Relaxed crystal structures

BaPdSb (P-6m2), relaxed in r2SCAN+rVV10:
{"group": "P-6m2", "cell": {"a": 4.577, "c": 4.903}, "sites": [["Ba", "1a", 0, 0, 0], ["Pd", "1d", "1/3", "2/3", 0.5], ["Sb", "1f", "2/3", "1/3", 0.5]]}

Ba2BiSb2 (Immm), relaxed in r2SCAN+rVV10:
{"group": "Immm", "cell": {"a": 4.771, "b": 7.622, "c": 10.057}, "sites": [["Ba", "4j", 0.5, 0, 0.2796], ["Bi", "2a", 0, 0, 0], ["Sb", "4h", 0, 0.2018, 0.5]]}

BaBi2Sb (P4/mmm), relaxed in r2SCAN+rVV10:
{"group": "P4/mmm", "cell": {"a": 5.003, "c": 5.174}, "sites": [["Ba", "1a", 0, 0, 0], ["Sb", "1c", 0.5, 0.5, 0], ["Bi", "2e", 0, 0.5, 0.5]]}

BaZnSb (P3m1), relaxed in r2SCAN+rVV10:
{"group": "P3m1", "cell": {"a": 4.563, "c": 5.061}, "sites": [["Ba", "1a", 0, 0, 0], ["Zn", "1b", "1/3", "2/3", 0.5631], ["Sb", "1c", "2/3", "1/3", 0.4862]]}

BaPd2Sb2 (I4/mmm), relaxed in r2SCAN+rVV10:
{"group": "I4/mmm", "cell": {"a": 4.714, "c": 11.057}, "sites": [["Ba", "2a", 0, 0, 0], ["Pd", "4d", 0, 0.5, 0.25], ["Sb", "4e", 0, 0, 0.3653]]}

BaPd2SbAs (I4mm), relaxed in r2SCAN+rVV10:
{"group": "I4mm", "cell": {"a": 4.601, "c": 10.728}, "sites": [["Ba", "2a", 0, 0, 0.01], ["Pd", "4b", 0, 0.5, 0.2497], ["Sb", "2a", 0, 0, 0.3773], ["As", "2a", 0, 0, 0.6421]]}

BaPdCuSb2 (I-4m2), relaxed in r2SCAN+rVV10:
{"group": "I-4m2", "cell": {"a": 4.657, "c": 11.123}, "sites": [["Ba", "2a", 0, 0, 0], ["Cu", "2c", 0, 0.5, 0.25], ["Pd", "2d", 0, 0.5, 0.75], ["Sb", "4e", 0, 0, 0.3662]]}

BaSrBiSb2 (Imm2), relaxed in r2SCAN+rVV10:
{"group": "Imm2", "cell": {"a": 4.652, "b": 7.673, "c": 9.789}, "sites": [["Ba", "2b", 0, 0.5, 0.778], ["Sr", "2b", 0, 0.5, 0.2212], ["Bi", "2a", 0, 0, 0.9925], ["Sb", "4d", 0, 0.1999, 0.501]]}

Ba2BiSbAs (Imm2), relaxed in r2SCAN+rVV10:
{"group": "Imm2", "cell": {"a": 4.722, "b": 9.912, "c": 7.275}, "sites": [["Ba", "4d", 0, 0.2167, 0.48], ["Bi", "2a", 0, 0, 0.0034], ["Sb", "2b", 0, 0.5, 0.1856], ["As", "2b", 0, 0.5, 0.7901]]}

Ba2BiSbAs (Imm2), relaxed in r2SCAN:
{"group": "Imm2", "cell": {"a": 4.745, "b": 9.979, "c": 7.33}, "sites": [["Ba", "4d", 0, 0.2168, 0.48], ["Bi", "2a", 0, 0, 0.0042], ["Sb", "2b", 0, 0.5, 0.1857], ["As", "2b", 0, 0.5, 0.7913]]}

Ba2Bi2Sb (Imm2), relaxed in r2SCAN+rVV10:
{"group": "Imm2", "cell": {"a": 4.78, "b": 10.109, "c": 7.768}, "sites": [["Ba", "4d", 0, 0.2216, 0.493], ["Bi", "2a", 0, 0, 0.0019], ["Bi", "2b", 0, 0.5, 0.1996], ["Sb", "2b", 0, 0.5, 0.7923]]}
